Relaxed structures: Im-3m Mo(100) on P6/mmm TiB2(10-12)

2 cells of Mo(100) on 1 of TiB2(10-12), with [001] along [1-210]; the film is strained by −2.3% and −3.9% in the plane and +2.0% along its normal. The learned potential PET-MAD placed the film on the substrate, for up to three pairs of terminations. DFT then relaxed up to 6 Å on each side of the interface, with the rest of the substrate held and the rest of the film rigid, and the same atoms of each slab alone.

The interface (B16Mo16Ti8), relaxed in r2SCAN+rVV10:
40
Lattice="3.0264 0 0 0 6.1514 0 0 0 35.84" pbc="T T F"
B 0.001 4.304 6.506
B 1.514 5.074 6.793
Ti 1.513 2.868 7.21
B 1.513 0.475 7.617
B 3.026 1.223 8.048
Ti 0 5.091 8.605
B 0 2.712 9.036
B 1.512 3.469 9.488
Ti 1.513 1.142 9.938
B 1.513 4.961 10.407
B 3.026 5.706 10.86
Ti 0 3.369 11.312
B 0 1.046 11.779
B 1.513 1.79 12.236
Ti 1.513 5.613 12.683
B 1.513 3.28 13.154
B 0 4.02 13.599
Ti 0 1.702 14.074
B 0 5.493 14.507
B 1.513 0.097 14.943
Ti 1.513 3.914 15.451
B 1.513 1.607 15.874
B 0 2.357 16.405
Ti 0 0.042 16.706
Mo 1.514 1.876 18.191
Mo 1.515 4.769 18.348
Mo 0.001 0.298 19.823
Mo 0.002 3.389 19.889
Mo 1.514 1.842 21.449
Mo 1.514 4.939 21.497
Mo 0.001 0.306 23.049
Mo 0.001 3.376 23.054
Mo 1.514 1.845 24.68
Mo 1.514 4.921 24.68
Mo 0.002 0.308 26.26
Mo 0.002 3.384 26.26
Mo 1.517 1.845 27.944
Mo 1.517 4.92 27.944
Mo 0.01 0.307 29.38
Mo 0.01 3.383 29.38

The strained slab of Im-3m Mo(100) alone (Mo16), relaxed in r2SCAN+rVV10:
16
Lattice="3.0264 0 0 0 6.1514 0 0 0 25.6" pbc="T T F"
Mo 1.515 1.855 7.289
Mo 1.515 4.931 7.289
Mo 3.024 0.318 8.736
Mo 3.024 3.394 8.736
Mo 1.511 1.856 10.392
Mo 1.511 4.931 10.392
Mo 3.023 0.318 11.968
Mo 3.023 3.393 11.968
Mo 1.51 1.856 13.608
Mo 1.51 4.931 13.608
Mo 3.024 0.318 15.188
Mo 3.024 3.394 15.188
Mo 1.513 1.855 16.871
Mo 1.513 4.931 16.871
Mo 0.006 0.318 18.308
Mo 0.006 3.393 18.308

The interface (B16Mo16Ti8), relaxed in r2SCAN+rVV10:
40
Lattice="3.0264 0 0 0 6.1514 0 0 0 35.84" pbc="T T F"
Ti 3.025 0.588 6.557
B 0 4.386 6.993
B 1.514 5.12 7.242
Ti 1.512 2.854 7.85
B 1.513 0.482 8.276
B 3.026 1.237 8.733
Ti 0 5.062 9.237
B 0 2.721 9.68
B 1.513 3.473 10.116
Ti 1.513 1.133 10.576
B 1.513 4.958 11.043
B 0 5.7 11.489
Ti 0 3.369 11.953
B 0 1.032 12.407
B 1.513 1.783 12.854
Ti 1.513 5.601 13.343
B 1.513 3.275 13.781
B 0 4.02 14.243
Ti 0 1.663 14.662
B 0 5.51 15.205
B 1.513 0.105 15.65
Ti 1.513 3.948 16.039
B 1.513 1.653 16.525
B 0 2.383 16.714
Mo 0 0.221 17.506
Mo 3.026 3.437 18.522
Mo 1.512 1.812 19.848
Mo 1.512 5.028 19.767
Mo 3.026 0.353 21.451
Mo 3.025 3.438 21.516
Mo 1.512 1.906 23.034
Mo 1.512 4.984 23.033
Mo 3.025 0.368 24.664
Mo 3.025 3.444 24.664
Mo 1.513 1.907 26.244
Mo 1.513 4.982 26.244
Mo 0.001 0.367 27.928
Mo 0.001 3.443 27.928
Mo 1.521 1.906 29.364
Mo 1.521 4.982 29.364
